Relaxed point defects in MgBeGe2As4 (I-4)

Each is one defect in a periodic cell, named by the atoms that it adds and removes. Nearby atoms may have rearranged, and its site needn't be the most stable one. Unless it was free, the lattice is the bulk crystal's, which may come from another functional.

Ta in place of one Ge atom (As24Be6Ge11Mg6Ta, charge +1), loosely relaxed in r2SCAN:
48
Lattice="2.817 -8.4511 -5.5897 2.817 8.4511 -5.5897 8.4511 -2.817 5.5897" pbc="T T T"
Be 5.635 -2.749 -8.405
Be 5.614 2.812 -8.348
As 6.814 -4.301 -7.136
As 4.338 -1.448 -7.093
As 9.985 -1.419 -7.091
As 6.934 1.438 -7.063
As 4.329 4.214 -7.061
Mg 8.456 -2.901 -5.676
Mg 14.054 -2.784 -5.569
Ge 5.703 -0.086 -5.624
Ge 5.548 -5.68 -5.54
Mg 2.882 2.763 -5.527
Mg 8.405 2.86 -5.508
As 7.067 -6.912 -4.111
As 4.158 -4.354 -4.075
As 9.85 -4.361 -4.101
As 7.104 -1.385 -4.116
As 12.674 -1.271 -4.077
As 9.822 1.273 -4.096
As 4.204 6.98 -4.091
As 4.289 1.153 -4.047
As 6.981 4.476 -4.042
Ge 5.655 -8.426 -2.786
Be 8.43 -5.62 -2.787
Ge 5.619 -2.841 -2.801
Ge 11.277 -2.829 -2.799
Be 8.519 -0.118 -2.816
Be 2.715 -0.028 -2.806
Ta 5.663 2.792 -2.784
Ge 11.252 2.795 -2.789
As 9.719 -7.013 -1.501
As 7.126 -4.247 -1.473
As 4.104 -1.357 -1.539
As 9.789 -1.431 -1.456
As 1.477 1.382 -1.517
As 7.316 1.411 -1.539
As 9.769 4.267 -1.51
Mg 5.651 0.056 -0.07
Ge 8.444 -8.44 0.002
Mg 11.251 -5.641 -0.001
Ge 8.432 -2.821 0.003
Ge 2.779 -2.728 -0.047
Ge 8.536 2.842 0.032
As 7.031 -1.47 1.449
As 9.833 -4.133 1.479
As 9.941 1.517 1.512
Be 5.711 -2.752 2.792
Ge 8.442 0.036 2.791

Ta in place of one Ge atom (As24Be6Ge11Mg6Ta, charge -1, atomic moments summing to 1.3 μB), loosely relaxed in r2SCAN:
48
Lattice="2.817 -8.4511 -5.5897 2.817 8.4511 -5.5897 8.4511 -2.817 5.5897" pbc="T T T"
Be 5.659 -2.78 -8.396
Be 5.595 2.813 -8.328
As 6.852 -4.215 -7.085
As 4.352 -1.484 -7.114
As 9.989 -1.419 -7.083
As 6.914 1.408 -7.063
As 4.325 4.231 -7.049
Ge 5.571 -5.594 -5.556
Mg 8.463 -2.887 -5.634
Ge 5.631 -0.073 -5.613
Mg 2.87 2.756 -5.547
Mg 8.406 2.846 -5.539
As 7.045 -6.899 -4.111
As 9.868 -4.387 -4.112
As 7.091 -1.353 -4.122
As 12.678 -1.284 -4.077
As 4.23 1.178 -4.083
As 9.818 1.264 -4.1
As 7.068 4.451 -4.075
As 4.212 6.952 -4.108
As 4.13 -4.349 -4.045
Ge 5.643 -8.437 -2.797
Be 8.438 -5.622 -2.8
Ge 11.273 -2.857 -2.788
Ge 5.609 -2.812 -2.805
Be 8.504 -0.105 -2.81
Be 2.734 -0.013 -2.827
Ta 5.658 2.798 -2.788
Ge 11.234 2.8 -2.779
As 9.736 -7.011 -1.505
As 7.131 -4.244 -1.494
As 9.775 -1.427 -1.477
As 4.088 -1.335 -1.545
As 7.288 1.348 -1.52
As 1.507 1.392 -1.498
As 9.743 4.261 -1.487
Mg 5.639 0.061 -0.057
Mg 11.257 -11.246 0.01
Ge 8.452 -8.438 0.003
Mg 11.254 -5.628 0.008
Ge 2.849 -2.76 -0.024
Ge 8.42 -2.808 0.001
Ge 8.517 2.764 0.012
As 9.82 -4.124 1.485
As 7.028 -1.463 1.472
As 9.964 1.522 1.506
Be 5.696 -2.756 2.79
Ge 8.48 0.036 2.787

Ta in place of one Ge atom (As24Be6Ge11Mg6Ta, charge -3, atomic moments summing to 1.2 μB), loosely relaxed in r2SCAN:
48
Lattice="2.817 -8.4511 -5.5897 2.817 8.4511 -5.5897 8.4511 -2.817 5.5897" pbc="T T T"
Mg 5.619 -0.007 -11.14
Be 5.591 -2.883 -8.447
As 4.352 -1.465 -7.22
As 10.023 -1.392 -7.132
As 6.824 1.478 -7.13
As 4.344 4.175 -7.072
As 6.843 -4.089 -7.048
Ge 5.634 -5.572 -5.571
Mg 2.885 -2.764 -5.59
Mg 8.432 -2.705 -5.636
Ta 5.61 -0.039 -5.61
Mg 2.886 2.675 -5.6
Ge 5.607 5.635 -5.561
Mg 8.357 2.752 -5.528
As 7.137 -6.889 -4.196
As 9.778 -4.339 -4.197
As 4.224 -4.302 -4.078
As 7.136 -1.207 -4.07
As 12.681 -1.237 -4.124
As 9.847 1.257 -4.082
As 7.029 4.355 -4.06
As 4.174 6.884 -4.078
As 4.174 1.188 -4.01
Ge 11.214 -2.826 -2.859
Ge 5.653 -8.381 -2.843
Be 2.819 -5.557 -2.845
Be 8.463 -5.627 -2.831
Be 8.533 -0.044 -2.753
Ge 11.274 2.799 -2.776
Be 8.452 5.624 -2.796
Ge 5.728 -2.813 -2.701
Be 2.749 0.027 -2.69
Ge 5.555 2.833 -2.714
As 9.763 -6.943 -1.528
As 4.034 -1.391 -1.464
As 9.722 -1.449 -1.469
As 7.234 1.364 -1.527
As 9.734 4.246 -1.494
As 7.194 -4.414 -1.418
As 1.51 1.409 -1.434
Mg 5.673 -0.028 -0.061
Ge 8.477 -8.402 -0.042
Ge 8.451 -2.899 0.025
Ge 8.458 2.781 -0.006
As 9.928 1.459 1.419
As 9.915 -4.107 1.545
As 7.024 -1.564 1.487
Ge 8.469 0.001 2.799

Ta in place of one Ge atom (As24Be6Ge11Mg6Ta, charge -2, atomic moments summing to 0.7 μB), loosely relaxed in r2SCAN:
48
Lattice="2.817 -8.4511 -5.5897 2.817 8.4511 -5.5897 8.4511 -2.817 5.5897" pbc="T T T"
Be 5.693 -2.781 -8.375
Be 5.587 2.828 -8.298
As 6.92 -4.225 -7.13
As 4.372 -1.501 -7.098
As 10.003 -1.429 -7.056
As 6.928 1.421 -7.064
As 4.311 4.245 -7.033
Mg 2.82 -8.405 -5.58
Mg 8.485 -2.915 -5.621
Ge 5.653 -0.072 -5.613
Ge 11.269 0.017 -5.56
Ge 5.589 -5.524 -5.523
Mg 2.884 2.759 -5.525
Mg 8.418 2.86 -5.545
As 7.034 -6.872 -4.073
As 9.879 -4.403 -4.083
As 7.119 -1.353 -4.127
As 12.691 -1.272 -4.054
As 4.247 1.172 -4.082
As 9.81 1.275 -4.08
As 7.075 4.451 -4.075
As 4.202 6.961 -4.1
As 4.093 -4.321 -3.999
Ge 5.651 -8.44 -2.789
Be 8.44 -5.613 -2.771
Ge 11.281 -2.855 -2.762
Ge 5.601 -2.784 -2.795
Be 8.497 -0.095 -2.801
Be 2.733 0.022 -2.805
Ta 5.673 2.795 -2.813
Ge 11.229 2.823 -2.761
As 9.728 -6.997 -1.477
As 7.138 -4.22 -1.488
As 9.778 -1.396 -1.464
As 4.08 -1.303 -1.532
As 1.528 1.432 -1.475
As 7.263 1.365 -1.531
As 9.733 4.28 -1.468
Mg 11.245 -5.606 0.033
Ge 8.416 -2.777 0.012
Ge 2.849 -2.746 -0.01
Mg 5.619 0.106 -0.039
Ge 8.526 2.745 0.031
As 9.816 -4.085 1.505
As 7.018 -1.44 1.481
As 10.008 1.531 1.531
Be 5.698 -2.749 2.801
Ge 8.488 0.063 2.799

Ta in place of one Ge atom (As24Be6Ge11Mg6Ta, atomic moments summing to 0.6 μB), loosely relaxed in r2SCAN:
48
Lattice="2.817 -8.4511 -5.5897 2.817 8.4511 -5.5897 8.4511 -2.817 5.5897" pbc="T T T"
Be 5.666 -2.775 -8.373
Be 5.591 2.816 -8.32
As 6.839 -4.285 -7.094
As 4.347 -1.47 -7.094
As 9.979 -1.42 -7.087
As 6.924 1.416 -7.062
As 4.311 4.228 -7.042
Mg 8.466 -2.902 -5.65
Mg 14.062 -2.792 -5.572
Ge 5.673 -0.086 -5.613
Ge 11.258 0.006 -5.582
Ge 5.537 -5.627 -5.535
Mg 2.858 2.765 -5.524
Mg 8.42 2.843 -5.539
As 7.041 -6.904 -4.11
As 9.867 -4.377 -4.099
As 7.096 -1.38 -4.116
As 12.676 -1.279 -4.072
As 4.267 1.176 -4.078
As 9.817 1.269 -4.089
As 7.027 4.447 -4.101
As 4.198 6.965 -4.09
As 4.124 -4.347 -4.04
Ge 5.644 -8.434 -2.792
Be 8.429 -5.623 -2.796
Ge 5.601 -2.822 -2.797
Ge 11.279 -2.844 -2.788
Be 8.498 -0.11 -2.801
Be 2.719 -0.001 -2.823
Ta 5.659 2.805 -2.794
Ge 11.241 2.803 -2.78
As 9.718 -7.012 -1.495
As 7.124 -4.242 -1.492
As 9.781 -1.43 -1.463
As 4.084 -1.336 -1.546
As 1.483 1.388 -1.503
As 7.302 1.416 -1.535
As 9.754 4.27 -1.5
Mg 5.633 0.078 -0.078
Mg 11.245 -5.633 0.01
Ge 8.414 -2.812 -0.001
Ge 2.803 -2.733 -0.03
Ge 8.54 2.803 0.033
As 9.818 -4.118 1.481
As 7.013 -1.459 1.451
As 9.947 1.52 1.538
Be 5.688 -2.767 2.78
Ge 8.447 0.032 2.799

Ta in place of one Ge atom (As24Be6Ge11Mg6Ta, charge +1), relaxed in HSE06:
48
Lattice="2.817 -8.4511 -5.5897 2.817 8.4511 -5.5897 8.4511 -2.817 5.5897" pbc="T T T"
Be 5.632 -2.75 -8.41
Be 5.619 2.808 -8.355
As 6.817 -4.301 -7.148
As 4.339 -1.442 -7.099
As 9.984 -1.422 -7.094
As 6.934 1.436 -7.067
As 4.332 4.206 -7.074
Mg 8.455 -2.894 -5.668
Mg 14.063 -2.791 -5.572
Ge 5.693 -0.071 -5.624
Ge 11.257 0.005 -5.588
Ge 5.562 -5.677 -5.54
Mg 2.879 2.77 -5.53
Mg 8.404 2.854 -5.508
As 7.071 -6.915 -4.105
As 4.167 -4.355 -4.072
As 9.847 -4.359 -4.095
As 7.092 -1.368 -4.118
As 12.675 -1.273 -4.081
As 9.824 1.273 -4.093
As 4.216 6.965 -4.091
As 4.296 1.165 -4.029
As 6.972 4.471 -4.03
Ge 5.652 -8.429 -2.787
Be 8.433 -5.622 -2.783
Ge 5.623 -2.838 -2.8
Ge 11.273 -2.824 -2.799
Be 8.513 -0.111 -2.818
Be 2.721 -0.027 -2.799
Ta 5.662 2.799 -2.779
Ge 11.255 2.797 -2.793
As 7.307 1.424 -1.552
As 9.718 -7.017 -1.501
As 7.126 -4.252 -1.474
As 4.103 -1.363 -1.539
As 9.781 -1.423 -1.459
As 1.491 1.39 -1.515
As 9.762 4.256 -1.51
Ge 2.779 -2.745 -0.05
Mg 5.65 0.051 -0.067
Mg 11.254 -5.64 -0.001
Ge 8.43 -2.821 -0.001
Ge 8.524 2.843 0.035
As 9.836 -4.124 1.48
As 7.031 -1.478 1.455
As 9.931 1.517 1.513
Be 5.708 -2.757 2.797
Ge 8.442 0.03 2.795

Ta in place of one Ge atom (As24Be6Ge11Mg6Ta, atomic moments summing to 0.7 μB), relaxed in HSE06:
48
Lattice="2.817 -8.4511 -5.5897 2.817 8.4511 -5.5897 8.4511 -2.817 5.5897" pbc="T T T"
Be 5.661 -2.778 -8.377
Be 5.597 2.813 -8.33
As 6.836 -4.284 -7.097
As 4.351 -1.462 -7.099
As 9.977 -1.428 -7.092
As 6.92 1.415 -7.065
As 4.318 4.225 -7.056
Mg 8.456 -2.891 -5.64
Mg 14.07 -2.8 -5.575
Ge 5.661 -0.069 -5.609
Ge 11.253 0 -5.583
Ge 5.553 -5.63 -5.536
Mg 2.855 2.774 -5.534
Mg 8.416 2.841 -5.539
As 7.046 -6.91 -4.104
As 9.863 -4.372 -4.097
As 7.082 -1.359 -4.112
As 12.676 -1.281 -4.077
As 4.27 1.195 -4.069
As 9.821 1.272 -4.087
As 7.017 4.441 -4.086
As 4.211 6.949 -4.09
As 4.136 -4.352 -4.043
Ge 5.64 -8.437 -2.789
Be 8.434 -5.625 -2.793
Ge 5.606 -2.822 -2.798
Ge 11.276 -2.841 -2.789
Be 8.489 -0.095 -2.8
Be 2.734 0.003 -2.819
Ta 5.655 2.81 -2.782
Ge 11.248 2.808 -2.787
As 9.716 -7.018 -1.496
As 7.127 -4.247 -1.494
As 9.771 -1.423 -1.471
As 4.084 -1.342 -1.547
As 1.499 1.395 -1.501
As 7.291 1.424 -1.537
As 9.746 4.256 -1.5
Mg 5.636 0.067 -0.07
Mg 11.249 -5.633 0.008
Ge 8.415 -2.813 -0.005
Ge 2.809 -2.749 -0.033
Ge 8.524 2.803 0.034
As 9.826 -4.109 1.481
As 7.017 -1.472 1.461
As 9.938 1.521 1.536
Be 5.685 -2.776 2.785
Ge 8.447 0.026 2.801

Ta in place of one Ge atom (As24Be6Ge11Mg6Ta, charge -1, atomic moments summing to 1.3 μB), relaxed in HSE06:
48
Lattice="2.817 -8.4511 -5.5897 2.817 8.4511 -5.5897 8.4511 -2.817 5.5897" pbc="T T T"
Be 5.653 -2.789 -8.389
Be 5.602 2.813 -8.335
As 6.855 -4.214 -7.097
As 4.353 -1.472 -7.121
As 9.988 -1.418 -7.092
As 6.914 1.413 -7.06
As 4.331 4.224 -7.052
Mg 2.815 -8.439 -5.586
Ge 5.588 -5.591 -5.562
Mg 8.447 -2.87 -5.629
Ge 5.614 -0.051 -5.607
Mg 2.859 2.76 -5.552
Mg 8.407 2.85 -5.534
As 7.048 -6.903 -4.111
As 9.861 -4.382 -4.119
As 7.07 -1.329 -4.116
As 12.681 -1.287 -4.082
As 4.22 1.192 -4.071
As 9.828 1.265 -4.095
As 7.065 4.449 -4.059
As 4.222 6.939 -4.101
As 4.148 -4.354 -4.046
Ge 5.637 -8.434 -2.794
Be 8.445 -5.625 -2.801
Ge 11.27 -2.855 -2.796
Ge 5.614 -2.813 -2.8
Be 8.491 -0.084 -2.803
Be 2.752 -0.016 -2.828
Ta 5.656 2.801 -2.786
Ge 11.244 2.801 -2.781
As 9.738 -7.017 -1.505
As 7.134 -4.252 -1.498
As 9.766 -1.424 -1.493
As 4.087 -1.347 -1.541
As 1.525 1.399 -1.499
As 7.272 1.355 -1.528
As 9.736 4.245 -1.491
Mg 5.645 0.048 -0.052
Ge 8.451 -8.444 0.001
Mg 11.262 -5.63 0.008
Ge 2.853 -2.774 -0.015
Ge 8.422 -2.814 -0.004
Ge 8.5 2.761 0.008
As 9.826 -4.121 1.487
As 7.036 -1.474 1.482
As 9.951 1.527 1.508
Be 5.691 -2.762 2.788
Ge 8.482 0.029 2.791
